Relaxed structures: Pm-3m NdCd(111) on P3221 SiO2(10-10)

2 cells of NdCd(111) on 2 of SiO2(10-10), with [10-1] along [0001]; the film is strained by +4.1% and −0.4% in the plane and −1.4% along its normal. The learned potential PET-MAD placed the film on the substrate, for up to three pairs of terminations. DFT then relaxed up to 6 Å on each side of the interface, with the rest of the substrate held and the rest of the film rigid, and the same atoms of each slab alone.

The interface (12 Cd, 12 Nd, 60 O and 30 Si atoms), relaxed in r2SCAN+rVV10:
114
Lattice="0 5.3827 0 -9.748 0 0 0 0 48" pbc="T T F"
O -5.275 4.505 6.884
O -0.401 4.505 6.884
Si -4.905 3.753 8.136
Si -0.031 3.753 8.136
O -5.613 2.419 8.678
O -0.739 2.419 8.678
O -8.673 4.196 9.231
O -3.799 4.196 9.231
O -7.62 1.178 9.822
O -2.746 1.178 9.822
Si -6.153 1.794 10.067
Si -1.279 1.794 10.067
Si -8.588 5.38 10.343
Si -3.714 5.38 10.343
O -5.193 0.599 10.574
O -0.319 0.599 10.574
O -6.186 2.972 11.17
O -1.312 2.972 11.17
O -8.052 4.76 11.726
O -3.178 4.76 11.726
Si -7.129 3.579 12.33
Si -2.255 3.579 12.33
O -8.072 2.396 12.894
O -3.198 2.396 12.894
O -6.204 4.193 13.495
O -1.33 4.193 13.495
O -5.219 1.19 14.063
O -0.345 1.19 14.063
Si -8.616 1.794 14.289
Si -3.742 1.794 14.289
Si -6.179 0 14.589
Si -1.305 0 14.589
O -7.656 0.604 14.815
O -2.782 0.604 14.815
O -8.641 2.984 15.383
O -3.767 2.984 15.383
O -5.636 4.779 15.981
O -0.762 4.779 15.981
Si -9.575 3.588 16.549
Si -4.701 3.588 16.549
O -5.636 2.398 17.118
O -0.762 2.398 17.118
O -8.641 4.193 17.716
O -3.767 4.193 17.716
O -7.656 1.19 18.284
O -2.782 1.19 18.284
Si -6.179 1.794 18.51
Si -1.305 1.794 18.51
Si -8.616 0 18.81
Si -3.742 0 18.81
O -5.219 0.604 19.036
O -0.345 0.604 19.036
O -6.204 2.984 19.604
O -1.33 2.984 19.604
O -8.073 4.779 20.202
O -3.199 4.779 20.202
Si -7.138 3.588 20.77
Si -2.264 3.588 20.77
O -8.073 2.398 21.339
O -3.199 2.398 21.339
O -6.204 4.193 21.937
O -1.33 4.193 21.937
O -5.219 1.19 22.505
O -0.345 1.19 22.505
Si -8.616 1.794 22.731
Si -3.742 1.794 22.731
Si -1.308 0.006 23.026
Si -6.176 5.38 23.034
O -7.653 0.608 23.262
O -2.786 0.6 23.253
O -8.643 2.986 23.829
O -3.774 2.983 23.82
O -5.648 4.768 24.43
O -0.74 4.812 24.423
Si -9.617 3.573 24.967
Si -4.677 3.601 25.004
O -0.849 2.396 25.474
O -5.621 2.409 25.594
O -3.694 4.232 26.108
O -8.726 4.077 26.234
O -7.692 1.088 26.747
O -2.844 1.284 26.708
Si -6.185 1.733 26.94
Si -1.387 1.914 26.923
Si -3.594 5.333 27.34
O -5.228 0.498 27.423
Si -8.656 5.25 27.39
O -0.357 0.719 27.483
O -1.177 3.067 28.039
O -6.409 2.83 28.102
Nd -8.704 2.569 28.765
Nd -5.478 4.489 29.459
Nd -1.906 4.45 29.878
Cd -8.447 5.157 30.404
Cd -3.529 1.814 30.56
Nd -6.458 2.02 31.744
Cd -0.292 1.93 31.947
Cd -4.511 4.703 32.523
Nd -8.412 4.654 33.441
Nd -3.077 2.014 33.639
Cd -6.56 1.998 34.651
Cd -1.686 4.69 34.651
Nd -0.062 1.998 35.739
Nd -4.936 4.69 35.739
Cd -3.277 1.999 36.938
Cd -8.151 4.691 36.938
Nd -6.489 1.992 37.947
Nd -1.615 4.683 37.947
Cd -9.712 1.987 39.312
Cd -4.838 4.679 39.312
Nd -3.167 1.985 40.241
Nd -8.041 4.676 40.241
Cd -6.34 1.985 41.082
Cd -1.466 4.676 41.082

The strained slab of Pm-3m NdCd(111) alone (12 Cd and 12 Nd atoms), relaxed in r2SCAN+rVV10:
24
Lattice="0 5.3827 0 -9.748 0 0 0 0 25.6" pbc="T T F"
Nd -0.142 2.052 7.035
Nd -5.018 4.744 7.037
Cd -3.352 2.053 7.94
Cd -8.227 4.743 7.941
Nd -6.561 2.053 9.084
Nd -1.69 4.745 9.082
Cd -0.023 2.055 10.17
Cd -4.896 4.745 10.172
Nd -3.22 2.055 11.266
Nd -8.094 4.746 11.266
Cd -6.411 2.056 12.323
Cd -1.537 4.747 12.323
Nd -9.661 2.056 13.411
Nd -4.787 4.747 13.411
Cd -3.128 2.057 14.61
Cd -8.002 4.748 14.61
Nd -6.34 2.049 15.619
Nd -1.466 4.741 15.619
Cd -9.563 2.045 16.984
Cd -4.689 4.736 16.984
Nd -3.018 2.042 17.913
Nd -7.892 4.734 17.913
Cd -6.191 2.043 18.754
Cd -1.317 4.734 18.754

The interface (12 Cd, 12 Nd, 60 O and 30 Si atoms), relaxed in r2SCAN+rVV10:
114
Lattice="0 5.3827 0 -9.748 0 0 0 0 48" pbc="T T F"
O -8.764 3.945 7.383
O -3.89 3.945 7.383
O -6.995 0.761 7.621
O -2.122 0.761 7.621
Si -8.28 5.165 8.172
Si -3.406 5.165 8.172
Si -5.91 1.584 8.39
Si -1.036 1.584 8.39
O -9.342 1.032 8.479
O -4.468 1.032 8.479
O -6.19 2.802 9.334
O -1.316 2.802 9.334
O -7.778 4.863 9.737
O -2.904 4.863 9.737
Si -7.112 3.586 10.432
Si -2.238 3.586 10.432
O -8.122 2.469 11.007
O -3.248 2.469 11.007
O -6.176 4.16 11.618
O -1.302 4.16 11.618
O -5.216 1.18 12.141
O -0.342 1.18 12.141
Si -8.619 1.802 12.386
Si -3.745 1.802 12.386
Si -6.179 0 12.687
Si -1.305 0 12.687
O -7.656 0.604 12.913
O -2.782 0.604 12.913
O -8.641 2.984 13.481
O -3.767 2.984 13.481
O -5.636 4.779 14.079
O -0.762 4.779 14.079
Si -9.575 3.588 14.648
Si -4.701 3.588 14.648
O -5.636 2.398 15.216
O -0.762 2.398 15.216
O -8.641 4.193 15.814
O -3.767 4.193 15.814
O -7.656 1.19 16.382
O -2.782 1.19 16.382
Si -6.179 1.794 16.608
Si -1.305 1.794 16.608
Si -8.616 0 16.908
Si -3.742 0 16.908
O -5.219 0.604 17.134
O -0.345 0.604 17.134
O -6.204 2.984 17.702
O -1.33 2.984 17.702
O -8.073 4.779 18.3
O -3.199 4.779 18.3
Si -7.138 3.588 18.869
Si -2.264 3.588 18.869
O -8.073 2.398 19.437
O -3.199 2.398 19.437
O -6.204 4.193 20.035
O -1.33 4.193 20.035
O -5.219 1.19 20.603
O -0.345 1.19 20.603
Si -8.616 1.794 20.829
Si -3.742 1.794 20.829
Si -6.179 0 21.129
Si -1.305 0 21.129
O -7.656 0.604 21.355
O -2.782 0.604 21.355
O -8.641 2.984 21.923
O -3.767 2.984 21.923
O -5.651 4.763 22.519
O -0.783 4.764 22.525
Si -9.592 3.572 23.072
Si -4.653 3.638 23.112
O -0.738 2.288 23.522
O -5.518 2.509 23.883
O -3.666 4.353 24.158
O -8.679 4.191 24.255
O -7.469 1.072 24.788
Si -1.192 1.882 25.015
O -2.622 1.16 25.062
Si -6.094 1.799 25.214
Si -8.519 5.367 25.345
Si -3.633 5.339 25.436
O -5.063 0.656 25.731
O -0.147 0.806 25.672
O -1.1 3.261 25.824
O -6.322 2.865 26.426
O -3.238 4.434 26.734
O -8.108 4.82 26.809
Si -1.688 3.808 27.285
Si -7.296 3.588 27.641
O -2.176 2.338 27.961
O -8.493 2.59 28.138
Nd -0.26 0.859 28.382
Nd -4.451 3.169 28.573
Cd -6.136 0.375 29.716
Cd -1.469 3.607 30.143
Nd -7.912 3.11 30.57
Nd -3.226 0.696 30.935
Cd -9.561 0.454 31.726
Cd -4.788 3.395 31.862
Nd -6.455 0.576 33.015
Nd -1.48 3.181 33.105
Cd -3.185 0.522 34.023
Cd -8.059 3.213 34.023
Nd -9.683 0.522 35.111
Nd -4.809 3.213 35.111
Cd -6.468 0.523 36.31
Cd -1.594 3.214 36.31
Nd -3.256 0.515 37.319
Nd -8.13 3.206 37.319
Cd -0.033 0.51 38.684
Cd -4.907 3.202 38.684
Nd -6.578 0.508 39.613
Nd -1.704 3.199 39.613
Cd -3.405 0.508 40.454
Cd -8.279 3.2 40.454

The interface (12 Cd, 12 Nd, 60 O and 30 Si atoms), relaxed in r2SCAN+rVV10:
114
Lattice="0 5.3827 0 -9.748 0 0 0 0 48" pbc="T T F"
O -5.275 4.505 6.788
O -0.401 4.505 6.788
Si -4.905 3.753 8.039
Si -0.031 3.753 8.039
O -5.613 2.419 8.581
O -0.739 2.419 8.581
O -8.673 4.196 9.135
O -3.799 4.196 9.135
O -7.62 1.178 9.725
O -2.746 1.178 9.725
Si -6.153 1.794 9.971
Si -1.279 1.794 9.971
Si -8.588 5.38 10.246
Si -3.714 5.38 10.246
O -5.193 0.599 10.477
O -0.319 0.599 10.477
O -6.186 2.972 11.073
O -1.312 2.972 11.073
O -8.052 4.76 11.63
O -3.178 4.76 11.63
Si -7.129 3.579 12.233
Si -2.255 3.579 12.233
O -8.072 2.396 12.797
O -3.198 2.396 12.797
O -6.204 4.193 13.398
O -1.33 4.193 13.398
O -5.219 1.19 13.966
O -0.345 1.19 13.966
Si -8.616 1.794 14.192
Si -3.742 1.794 14.192
Si -6.179 0 14.492
Si -1.305 0 14.492
O -7.656 0.604 14.718
O -2.782 0.604 14.718
O -8.641 2.984 15.287
O -3.767 2.984 15.287
O -5.636 4.779 15.884
O -0.762 4.779 15.884
Si -9.575 3.588 16.453
Si -4.701 3.588 16.453
O -5.636 2.398 17.021
O -0.762 2.398 17.021
O -8.641 4.193 17.619
O -3.767 4.193 17.619
O -7.656 1.19 18.187
O -2.782 1.19 18.187
Si -6.179 1.794 18.413
Si -1.305 1.794 18.413
Si -8.616 0 18.713
Si -3.742 0 18.713
O -5.219 0.604 18.939
O -0.345 0.604 18.939
O -6.204 2.984 19.508
O -1.33 2.984 19.508
O -8.073 4.779 20.106
O -3.199 4.779 20.106
Si -7.138 3.588 20.674
Si -2.264 3.588 20.674
O -8.073 2.398 21.242
O -3.199 2.398 21.242
O -6.204 4.193 21.84
O -1.33 4.193 21.84
O -5.219 1.19 22.408
O -0.345 1.19 22.408
Si -8.616 1.794 22.634
Si -3.742 1.794 22.634
Si -1.31 0.004 22.927
Si -6.176 5.381 22.939
O -2.787 0.598 23.141
O -7.655 0.606 23.16
O -8.643 3.004 23.697
O -3.804 2.951 23.776
O -5.638 4.774 24.335
O -0.788 4.769 24.322
Si -9.645 3.526 24.838
Si -4.768 3.544 24.937
O -0.857 2.294 25.268
O -5.78 2.374 25.437
O -8.774 4.019 26.093
O -3.934 4.079 26.212
O -2.954 1.101 26.324
O -7.781 1.015 26.44
Si -1.495 1.732 26.634
Si -6.357 1.717 26.785
Si -8.729 5.266 27.139
O -0.539 0.503 27.248
Si -3.762 5.351 27.244
O -5.322 0.594 27.445
O -1.573 2.853 27.783
O -6.533 2.702 28.048
Cd -7.824 4.145 29.291
Nd -1.303 4.479 29.284
Cd -2.973 1.797 29.443
Nd -6.103 1.555 29.945
Cd -9.458 1.878 31.111
Cd -4.43 4.174 31.187
Nd -2.73 1.589 32.424
Nd -7.693 4.33 32.379
Cd -1.105 4.263 33.225
Cd -5.994 1.658 33.402
Nd -9.243 1.624 34.483
Nd -4.369 4.315 34.483
Cd -2.745 1.624 35.571
Cd -7.619 4.315 35.571
Nd -5.94 1.617 36.724
Nd -1.066 4.308 36.724
Cd -9.139 1.619 37.871
Cd -4.264 4.31 37.871
Nd -2.586 1.608 38.992
Nd -7.46 4.299 38.992
Cd -5.759 1.603 40.066
Cd -0.885 4.295 40.066
Nd -8.964 1.594 41.075
Nd -4.09 4.285 41.075

The strained slab of Pm-3m NdCd(111) alone (12 Cd and 12 Nd atoms), relaxed in r2SCAN+rVV10:
24
Lattice="0 5.3827 0 -9.748 0 0 0 0 25.6" pbc="T T F"
Cd -2.979 1.448 6.974
Cd -7.853 4.139 6.974
Nd -6.153 1.448 7.901
Nd -1.279 4.139 7.901
Cd -9.362 1.448 8.758
Cd -4.488 4.139 8.758
Nd -2.866 1.448 10.044
Nd -7.74 4.139 10.044
Cd -6.098 1.448 11.12
Cd -1.224 4.14 11.12
Nd -9.312 1.448 12.17
Nd -4.438 4.139 12.17
Cd -2.813 1.448 13.258
Cd -7.687 4.139 13.258
Nd -6.008 1.441 14.411
Nd -1.134 4.133 14.411
Cd -9.207 1.443 15.558
Cd -4.333 4.135 15.558
Nd -2.654 1.432 16.68
Nd -7.528 4.123 16.68
Cd -5.828 1.428 17.753
Cd -0.954 4.119 17.753
Nd -9.032 1.418 18.762
Nd -4.158 4.109 18.762
